Relaxed structures: Pm-3m NiAl(110) on I4/mmm TiGa3(001)

6 cells of NiAl(110) on 5 of TiGa3(001), with [001] along [120]; the film is strained by +3.8% and −2.2% in the plane and +0.8% along its normal. The learned potential PET-MAD placed the film on the substrate, for up to three pairs of terminations. DFT then relaxed up to 6 Å on each side of the interface, with the rest of the substrate held and the rest of the film rigid, and the same atoms of each slab alone.

The interface (36 Al, 45 Ga, 36 Ni and 15 Ti atoms), relaxed in r2SCAN+rVV10:
132
Lattice="3.7507 7.5015 0 -7.5015 3.7507 0 0 0 38.4" pbc="T T F"
Ga -3.749 1.879 7.556
Ga 0.002 1.879 7.556
Ga -5.626 3.754 7.551
Ga -1.876 3.753 7.551
Ga 1.875 3.753 7.551
Ga -3.749 5.629 7.556
Ga 0.002 5.629 7.556
Ga -1.876 7.504 7.551
Ga 1.875 7.504 7.551
Ga -3.749 9.38 7.556
Ga -1.871 1.872 9.682
Ga -5.622 5.623 9.682
Ga -1.871 5.623 9.682
Ga 1.88 5.623 9.682
Ga -1.871 9.373 9.682
Ti -3.75 3.745 9.796
Ti 0.001 3.745 9.796
Ti -3.75 7.496 9.796
Ti 0.001 7.496 9.796
Ti -3.75 11.247 9.796
Ga -3.748 1.877 11.894
Ga 0.003 1.877 11.894
Ga -5.626 3.752 11.894
Ga -1.875 3.752 11.894
Ga 1.876 3.752 11.894
Ga -3.748 5.627 11.894
Ga 0.003 5.627 11.894
Ga -1.875 7.503 11.894
Ga 1.876 7.503 11.894
Ga -3.748 9.378 11.894
Ga -3.749 3.757 14.041
Ga -0.004 7.498 14.037
Ga 0 0.001 14.074
Ti -1.868 1.874 14.066
Ga 0.003 3.757 14.065
Ti -5.631 5.624 14.089
Ti -1.877 5.626 14.089
Ti 1.879 5.63 14.086
Ga -3.755 7.497 14.066
Ti -1.884 9.381 14.068
Ga -3.752 1.876 16.167
Ga -1.882 3.749 16.235
Ga -5.609 3.768 16.239
Ga -1.871 7.508 16.233
Ga 1.857 7.485 16.23
Ga 0.009 1.867 16.256
Ga 1.875 3.753 16.263
Ga -3.729 5.641 16.275
Ga -0.027 5.615 16.27
Ga -3.759 9.39 16.254
Ga -1.998 1.77 18.358
Ti -0.077 3.626 18.367
Ti -3.66 3.779 18.367
Ti -0.098 7.471 18.358
Ti -3.684 7.644 18.364
Ga -1.751 9.476 18.379
Ga 1.784 5.616 18.495
Ga -5.541 5.651 18.508
Ti -3.749 11.25 18.565
Ga -1.886 5.635 18.754
Ni -3.773 1.901 20.522
Al -1.176 2.216 20.738
Ni 1.225 2.59 20.711
Al -5.085 4.036 20.715
Ni -2.479 4.256 20.7
Al -0.046 4.837 20.749
Ni 2.47 4.96 20.713
Ni -1.332 7.06 20.688
Al 1.292 7.267 20.716
Al -2.64 9.103 20.741
Al -3.758 6.477 20.757
Ni -0.024 0.039 20.973
Al -3.173 3.129 22.696
Ni -4.436 5.331 22.737
Al -1.902 5.658 22.703
Ni 0.631 5.978 22.736
Al -0.633 8.181 22.692
Ni -1.872 0.974 22.764
Al 0.621 1.331 22.806
Ni -0.671 3.497 22.763
Al 1.848 3.781 22.76
Al 3.074 6.233 22.8
Ni -3.133 7.818 22.763
Ni -1.932 10.34 22.767
Ni -3.78 1.906 24.745
Ni -0.031 0.032 24.788
Al -1.291 2.23 24.79
Ni 1.197 2.558 24.803
Al -5.029 4.096 24.784
Ni -2.539 4.416 24.756
Al -0.031 4.738 24.779
Ni 2.494 5.009 24.802
Al -3.781 6.579 24.779
Ni -1.274 6.902 24.755
Al 1.218 7.219 24.782
Al -2.52 9.086 24.79
Ni -1.907 0.971 26.816
Al 0.594 1.283 26.804
Ni -5.658 2.846 26.816
Al -3.157 3.158 26.804
Ni -0.657 3.471 26.816
Al 1.844 3.784 26.804
Ni -4.408 5.346 26.816
Al -1.907 5.659 26.804
Ni 0.593 5.972 26.816
Al 3.094 6.284 26.804
Ni -3.158 7.847 26.816
Al -0.657 8.159 26.804
Ni -0.029 0.031 28.796
Ni -3.78 1.907 28.796
Al -1.28 2.22 28.85
Ni 1.221 2.532 28.796
Al -5.031 4.095 28.85
Ni -2.53 4.407 28.796
Al -0.03 4.72 28.85
Ni 2.471 5.032 28.796
Al -3.78 6.596 28.85
Ni -1.279 6.907 28.796
Al 1.221 7.221 28.85
Al -2.53 9.096 28.85
Ni -1.904 0.969 30.792
Ni -5.655 2.844 30.792
Ni -0.654 3.47 30.792
Ni -4.405 5.345 30.792
Ni 0.596 5.97 30.792
Ni -3.154 7.845 30.792
Al 0.597 1.284 30.904
Al -3.154 3.159 30.904
Al 1.847 3.784 30.904
Al -1.904 5.66 30.904
Al 3.097 6.285 30.904
Al -0.654 8.16 30.904

The strained slab of Pm-3m NiAl(110) alone (36 Al and 36 Ni atoms), relaxed in r2SCAN+rVV10:
72
Lattice="3.7507 7.5015 0 -7.5015 3.7507 0 0 0 24" pbc="T T F"
Al -1.286 2.222 6.855
Al -5.037 4.097 6.855
Al -0.036 4.722 6.855
Al -3.787 6.598 6.855
Al 1.214 7.223 6.855
Al -2.537 9.098 6.855
Ni -0.036 0.034 7.027
Ni -3.787 1.909 7.027
Ni 1.214 2.534 7.027
Ni -2.537 4.41 7.027
Ni 2.464 5.035 7.027
Ni -1.287 6.91 7.027
Ni -1.911 0.971 8.959
Al 0.589 1.284 8.957
Ni -5.662 2.847 8.959
Al -3.162 3.159 8.957
Ni -0.661 3.472 8.959
Al 1.839 3.784 8.957
Ni -4.412 5.347 8.959
Al -1.911 5.66 8.957
Ni 0.589 5.972 8.959
Al 3.09 6.285 8.957
Ni -3.162 7.848 8.959
Al -0.661 8.16 8.957
Ni -0.036 0.033 10.976
Ni -3.786 1.909 10.976
Al -1.286 2.221 10.987
Ni 1.215 2.534 10.976
Al -5.037 4.097 10.987
Ni -2.536 4.409 10.976
Al -0.036 4.722 10.987
Ni 2.465 5.034 10.976
Al -3.787 6.597 10.987
Ni -1.286 6.91 10.976
Al 1.214 7.222 10.987
Al -2.536 9.098 10.987
Ni -1.912 0.972 13.021
Al 0.589 1.284 13.009
Ni -5.663 2.847 13.021
Al -3.162 3.159 13.009
Ni -0.662 3.472 13.021
Al 1.839 3.785 13.009
Ni -4.413 5.347 13.021
Al -1.912 5.66 13.009
Ni 0.588 5.973 13.021
Al 3.089 6.285 13.009
Ni -3.163 7.848 13.021
Al -0.661 8.16 13.009
Ni -0.034 0.032 15.001
Ni -3.785 1.908 15.001
Ni 1.216 2.533 15.001
Ni -2.535 4.408 15.001
Ni 2.467 5.033 15.001
Ni -1.284 6.909 15.001
Al -1.285 2.221 15.055
Al -5.035 4.096 15.055
Al -0.034 4.721 15.055
Al -3.785 6.596 15.055
Al 1.216 7.222 15.055
Al -2.535 9.097 15.055
Ni -1.909 0.97 16.997
Ni -5.66 2.845 16.997
Ni -0.659 3.471 16.997
Ni -4.409 5.346 16.997
Ni 0.592 5.971 16.997
Ni -3.159 7.846 16.997
Al 0.592 1.285 17.11
Al -3.159 3.16 17.11
Al 1.842 3.785 17.11
Al -1.909 5.66 17.11
Al 3.092 6.286 17.11
Al -0.659 8.161 17.11

The interface (36 Al, 45 Ga, 36 Ni and 15 Ti atoms), relaxed in r2SCAN+rVV10:
132
Lattice="3.7507 7.5015 0 -7.5015 3.7507 0 0 0 38.4" pbc="T T F"
Ga -3.746 3.735 7.475
Ga 0.005 3.735 7.475
Ga -3.746 7.486 7.475
Ga 0.005 7.486 7.475
Ga -3.746 11.237 7.475
Ti -1.871 1.864 7.791
Ti -5.622 5.615 7.791
Ti -1.871 5.615 7.791
Ti 1.88 5.615 7.791
Ti -1.871 9.365 7.791
Ga 0.003 1.872 9.884
Ga -5.62 3.747 9.883
Ga -1.869 3.747 9.883
Ga -3.748 5.623 9.884
Ga 0.003 5.623 9.884
Ga -5.62 7.498 9.883
Ga -1.869 7.498 9.883
Ga 1.882 7.498 9.883
Ga -3.748 9.374 9.884
Ga 0.003 9.374 9.884
Ga -1.873 1.871 12.016
Ga -5.623 5.622 12.016
Ga -1.873 5.622 12.016
Ga 1.878 5.622 12.016
Ga -1.873 9.373 12.016
Ti -3.75 3.747 12.133
Ti 0.001 3.747 12.133
Ti -3.75 7.498 12.133
Ti 0.001 7.498 12.133
Ti -3.75 11.248 12.133
Ga -1.88 7.504 14.248
Ga 1.879 7.494 14.249
Ga -3.751 9.375 14.247
Ga -3.745 1.88 14.269
Ga -0.001 1.883 14.262
Ga -5.626 3.745 14.268
Ga -1.876 3.748 14.271
Ga 1.874 3.751 14.268
Ga -3.75 5.614 14.261
Ga -0.007 5.617 14.269
Ga -0.003 7.5 16.342
Ti -5.628 5.625 16.422
Ga -3.746 7.512 16.377
Ga 3.741 7.49 16.378
Ti -1.88 1.89 16.469
Ga -0.017 3.733 16.469
Ga -3.739 3.766 16.47
Ti -1.876 5.609 16.468
Ti 1.862 5.59 16.455
Ti -1.867 9.412 16.455
Ga 1.775 7.42 18.407
Ga -1.784 7.581 18.406
Ga 0.028 1.704 18.528
Ga -3.786 5.8 18.528
Ga -3.647 1.875 18.596
Ga 1.779 3.745 18.553
Ga -5.538 3.761 18.553
Ga -0.115 5.625 18.594
Ga -3.753 9.377 18.59
Ga -1.879 3.748 18.74
Ni -0.012 7.502 20.319
Ni -2.573 2.542 20.84
Al 0.016 2.847 20.835
Ni -6.354 4.369 20.773
Al -3.796 4.66 20.835
Ni -1.207 4.965 20.837
Ni -4.927 6.889 20.777
Al 1.288 5.307 20.865
Al -2.501 7.206 20.851
Al 2.473 7.804 20.854
Al -1.315 9.7 20.864
Ni -3.764 9.38 20.981
Ni -0.657 1.568 22.805
Al -1.891 3.755 22.83
Al -5.641 5.629 22.796
Ni -3.125 5.942 22.803
Al -0.622 6.291 22.765
Al 0.592 8.718 22.767
Ni -4.357 3.425 22.856
Ni 0.577 4.082 22.857
Ni 1.901 6.544 22.875
Al -4.406 8.094 22.872
Ni -1.932 8.466 22.876
Al -3.126 10.667 22.871
Ni -2.513 2.5 24.846
Ni -1.269 5.01 24.845
Ni -0.017 7.505 24.817
Al -0.018 2.808 24.866
Ni -6.24 4.379 24.858
Al -3.765 4.701 24.866
Al 1.224 5.318 24.876
Ni -5.045 6.881 24.859
Al -2.521 7.185 24.872
Al 2.489 7.825 24.872
Ni -3.767 9.381 24.879
Al -1.256 9.693 24.876
Ni -0.642 1.567 26.898
Ni -4.392 3.442 26.898
Al -1.891 3.755 26.887
Ni 0.609 4.067 26.898
Al -5.642 5.63 26.887
Ni -3.142 5.943 26.898
Al -0.641 6.255 26.887
Ni 1.859 6.568 26.898
Al -4.392 8.131 26.887
Ni -1.892 8.443 26.898
Al 0.609 8.756 26.887
Al -3.142 10.631 26.887
Ni -2.514 2.503 28.879
Al -0.014 2.816 28.933
Ni -6.265 4.378 28.879
Al -3.765 4.691 28.933
Ni -1.264 5.003 28.879
Al 1.236 5.317 28.933
Ni -5.015 6.879 28.879
Al -2.514 7.192 28.933
Ni -0.014 7.504 28.879
Al 2.486 7.817 28.933
Ni -3.764 9.379 28.879
Al -1.264 9.692 28.933
Ni -0.638 1.565 30.875
Ni -4.389 3.441 30.875
Ni 0.612 4.066 30.875
Ni -3.139 5.941 30.875
Ni 1.862 6.566 30.875
Ni -1.888 8.442 30.875
Al -1.888 3.755 30.987
Al -5.639 5.631 30.987
Al -0.638 6.256 30.987
Al -4.389 8.131 30.987
Al 0.612 8.756 30.987
Al -3.139 10.632 30.987
